Relaxed structures: F-43m ZnSe(110) on I-42d ZnCN2(110)

3 cells of ZnSe(110) on 2 of ZnCN2(110), with [001] along [001]; the film is strained by +2.7% and −3.5% in the plane and +1.0% along its normal. The learned potential PET-MAD placed the film on the substrate, for up to three pairs of terminations. DFT then relaxed up to 6 Å on each side of the interface, with the rest of the substrate held and the rest of the film rigid, and the same atoms of each slab alone.

The interface (24 C, 48 N, 30 Se and 54 Zn atoms), relaxed in r2SCAN+rVV10:
156
Lattice="5.4492 0 0 0 12.2934 0 0 0 50.4" pbc="T T F"
N 3.701 1.43 6.568
N 0.976 7.576 6.568
C 4.797 1.826 6.796
C 2.072 7.973 6.796
N 0.507 2.255 7.003
N 3.232 8.402 7.003
N 4.515 5.273 7.319
N 1.791 11.42 7.319
Zn 2.042 1.153 7.443
Zn 0.602 4.112 7.384
Zn 4.766 7.299 7.443
Zn 3.327 10.259 7.384
C 3.394 4.938 7.673
C 0.67 11.084 7.673
N 2.289 4.678 8.109
N 5.013 10.825 8.109
N 2.243 1.418 9.498
N 4.968 7.565 9.498
C 3.361 1.137 9.893
C 0.636 7.284 9.893
Zn 2.045 4.971 10.093
Zn 4.769 11.118 10.093
N 4.482 0.795 10.247
N 1.757 6.941 10.247
N 0.428 3.847 10.342
N 3.153 9.993 10.342
Zn 0.665 1.841 10.586
Zn 3.389 7.987 10.586
C 4.77 4.223 10.702
C 2.046 10.37 10.702
N 3.667 4.548 11.105
N 0.943 10.694 11.105
N 0.929 1.615 12.573
N 3.653 7.761 12.573
C 2.043 1.948 12.958
C 4.768 8.095 12.958
Zn 3.406 4.331 13.091
Zn 0.681 10.477 13.091
N 3.158 2.333 13.292
N 0.433 8.48 13.292
N 1.796 5.407 13.448
N 4.52 11.553 13.448
Zn 4.768 1.258 13.649
Zn 2.043 7.404 13.649
C 0.681 5.022 13.782
C 3.406 11.168 13.782
N 5.016 4.688 14.167
N 2.291 10.835 14.167
N 5.016 1.459 15.647
N 2.291 7.606 15.647
C 0.681 1.125 16.032
C 3.406 7.272 16.032
Zn 4.768 4.889 16.164
Zn 2.043 11.036 16.164
N 1.796 0.74 16.366
N 4.52 6.887 16.366
N 3.158 3.813 16.521
N 0.433 9.96 16.521
Zn 3.406 1.816 16.723
Zn 0.681 7.963 16.723
C 2.043 4.198 16.855
C 4.768 10.345 16.855
N 0.929 4.532 17.24
N 3.653 10.679 17.24
N 3.712 1.584 18.711
N 0.917 7.776 18.719
C 4.805 1.928 19.134
C 2.032 8.095 19.105
Zn 0.65 4.352 19.222
Zn 3.386 10.451 19.243
N 3.147 8.469 19.443
N 0.453 2.324 19.524
N 4.508 5.442 19.534
N 1.743 11.511 19.575
Zn 2.076 1.184 19.722
C 3.376 5.085 19.836
Zn 4.773 7.424 19.828
C 0.637 11.142 19.956
N 2.256 4.794 20.22
N 4.979 10.822 20.368
N 2.44 1.396 21.727
N 5.037 7.792 21.795
C 3.57 1.131 22.096
C 0.683 7.424 22.205
Zn 2.17 5.048 22.258
N 4.706 0.775 22.397
Zn 0.748 2.003 22.408
Zn 4.713 10.994 22.388
N 1.774 7.012 22.574
C 5.036 4.432 22.732
N 0.71 3.863 22.766
N 4.005 5.017 22.758
N 3.028 10.014 22.765
Zn 3.437 8.006 22.955
C 1.902 10.254 23.179
N 0.755 10.42 23.586
Se 4.144 7.902 25.356
Zn 5.419 10.137 25.438
Se 3.812 3.694 25.519
Se 3.866 12.018 25.461
Zn 5 5.706 25.918
Zn 4.959 1.712 26.117
Zn 2.693 7.921 27.373
Se 1.328 5.848 27.535
Se 1.298 9.914 27.48
Zn 2.698 11.907 27.543
Se 1.327 1.688 27.646
Zn 2.629 3.76 27.602
Se 3.999 7.878 29.495
Zn 5.399 9.893 29.537
Zn 5.352 1.718 29.612
Se 4.05 3.796 29.588
Zn 5.39 5.865 29.565
Se 4.044 11.945 29.58
Se 1.315 1.726 31.575
Zn 2.663 3.775 31.576
Se 1.315 5.824 31.575
Zn 2.663 7.873 31.576
Se 1.315 9.921 31.575
Zn 2.663 11.97 31.576
Zn 5.388 1.726 33.592
Se 4.04 3.775 33.592
Zn 5.388 5.824 33.592
Se 4.04 7.872 33.592
Zn 5.388 9.921 33.592
Se 4.04 11.97 33.592
Se 1.315 1.726 35.608
Zn 2.663 3.775 35.608
Se 1.315 5.824 35.608
Zn 2.663 7.873 35.608
Se 1.315 9.921 35.608
Zn 2.663 11.97 35.608
Zn 5.388 1.726 37.624
Se 4.04 3.775 37.624
Zn 5.388 5.824 37.624
Se 4.04 7.872 37.624
Zn 5.388 9.921 37.624
Se 4.04 11.97 37.624
Zn 2.652 3.782 39.614
Zn 2.652 7.879 39.614
Zn 2.652 11.977 39.614
Se 1.3 1.732 39.654
Se 1.3 5.83 39.654
Se 1.3 9.928 39.654
Se 4.045 3.785 41.627
Se 4.045 7.883 41.627
Se 4.045 11.981 41.627
Zn 5.403 1.737 41.727
Zn 5.403 5.834 41.727
Zn 5.403 9.932 41.727
Zn 2.253 3.786 43.211
Zn 2.253 7.884 43.211
Zn 2.253 11.982 43.211
Se 1.181 1.737 43.824
Se 1.181 5.835 43.824
Se 1.181 9.933 43.824

The strained slab of F-43m ZnSe(110) alone (30 Se and 30 Zn atoms), relaxed in r2SCAN+rVV10:
60
Lattice="5.4492 0 0 0 12.2934 0 0 0 32" pbc="T T F"
Se 3.912 3.787 6.774
Se 3.912 7.884 6.774
Se 3.912 11.982 6.774
Zn 4.987 1.738 7.385
Zn 4.987 5.836 7.385
Zn 4.987 9.934 7.385
Zn 2.69 3.786 8.874
Zn 2.69 7.884 8.874
Zn 2.69 11.981 8.874
Se 1.33 1.737 8.971
Se 1.33 5.834 8.971
Se 1.33 9.932 8.971
Se 4.036 3.783 10.946
Se 4.036 7.881 10.946
Se 4.036 11.979 10.946
Zn 5.392 1.735 10.988
Zn 5.392 5.832 10.988
Zn 5.392 9.93 10.988
Se 1.332 1.731 12.978
Zn 2.68 3.78 12.979
Se 1.332 5.829 12.978
Zn 2.68 7.878 12.979
Se 1.332 9.927 12.978
Zn 2.68 11.976 12.979
Zn 5.405 1.731 14.995
Se 4.057 3.78 14.994
Zn 5.405 5.829 14.995
Se 4.057 7.878 14.994
Zn 5.405 9.927 14.995
Se 4.057 11.975 14.994
Se 1.332 1.731 17.01
Zn 2.68 3.78 17.011
Se 1.332 5.829 17.01
Zn 2.68 7.878 17.011
Se 1.332 9.927 17.01
Zn 2.68 11.976 17.011
Zn 5.405 1.731 19.027
Se 4.057 3.78 19.027
Zn 5.405 5.829 19.027
Se 4.057 7.878 19.027
Zn 5.405 9.927 19.027
Se 4.057 11.975 19.027
Zn 2.668 3.787 21.017
Zn 2.668 7.885 21.017
Zn 2.668 11.982 21.017
Se 1.316 1.737 21.057
Se 1.316 5.835 21.057
Se 1.316 9.933 21.057
Se 4.062 3.79 23.03
Se 4.062 7.888 23.03
Se 4.062 11.986 23.03
Zn 5.419 1.742 23.13
Zn 5.419 5.84 23.13
Zn 5.419 9.937 23.13
Zn 2.27 3.791 24.614
Zn 2.27 7.889 24.614
Zn 2.27 11.987 24.614
Se 1.198 1.742 25.226
Se 1.198 5.84 25.226
Se 1.198 9.938 25.226
